ZrTi3P2Se4 (Pm)

This crystal was derived from Ti2PSe2 (R-3m; itself a constructed crystal) by replacing 25% of the Ti by Zr in an ordered pattern.

Our DFT code relaxed the cell in r2SCAN+D3(BJ), with our DFT code's soft PAW datasets, plane waves to 500 eV, Gaussian smearing of 0.1 eV. A copy was also relaxed with rVV10 (our DFT code).

Computing times, on virtual CPUs of a shared AMD EPYC server
Method | k-points | One run
r2SCAN+D3(BJ) (our DFT code) | 8×5×3 | 74 s on 1 CPU
rVV10 (our DFT code) | 8×5×3 | 55 s on 1 CPU
r2SCAN (VASP) | 8×5×3 | not given
One run is the wall time to compute the 10-atom cell from scratch, at fixed geometry with those k-points, plus any analysis of its bands, orbitals and charges, which differs between methods.

The formation energy's elemental references include orthorhombic P. The density of states is a broadened average over interpolated bands, and can be 20% or more from the value at the Fermi level itself.

Property | r2SCAN+D3(BJ) | rVV10
Formation energy (eV/atom) | −1.358 | −1.136
Volume per atom (Å³) | 19.78 | 20.47
Bulk modulus (GPa) | n/a | 53
Density of states within 0.4 eV of E_F (states/eV per atom) | 0.38 | 0.42
Shear modulus (GPa) | n/a | 30

It has no band gap in r2SCAN+D3(BJ), and the states at the Fermi level are mainly Ti d and Se p.

At 0 K, r2SCAN+D3(BJ) finds no imaginary vibration at the zone centre. Its r2SCAN+D3(BJ) energy of mixing from Ti2PSe2 and Zr2PSe2 in the R-3m structure is +18 meV/atom.

{"space_group": "Pm (No. 6)", "abc_angstrom": [6.175, 3.568, 9.21], "angles": [90, 102.91, 90], "sites": [["P", "1a", 0.9908, 0, 0.9953], ["P", "1b", 0.5051, 0.5, 0.992], ["Zr", "1a", 0.388, 0, 0.1635], ["Ti", "1b", 0.8854, 0.5, 0.1562], ["Ti", "1a", 0.6121, 0, 0.8358], ["Ti", "1b", 0.1135, 0.5, 0.8419], ["Se", "1b", 0.725, 0.5, 0.6677], ["Se", "1a", 0.2206, 0, 0.6706], ["Se", "1b", 0.2668, 0.5, 0.3428], ["Se", "1a", 0.7927, 0, 0.3341]]}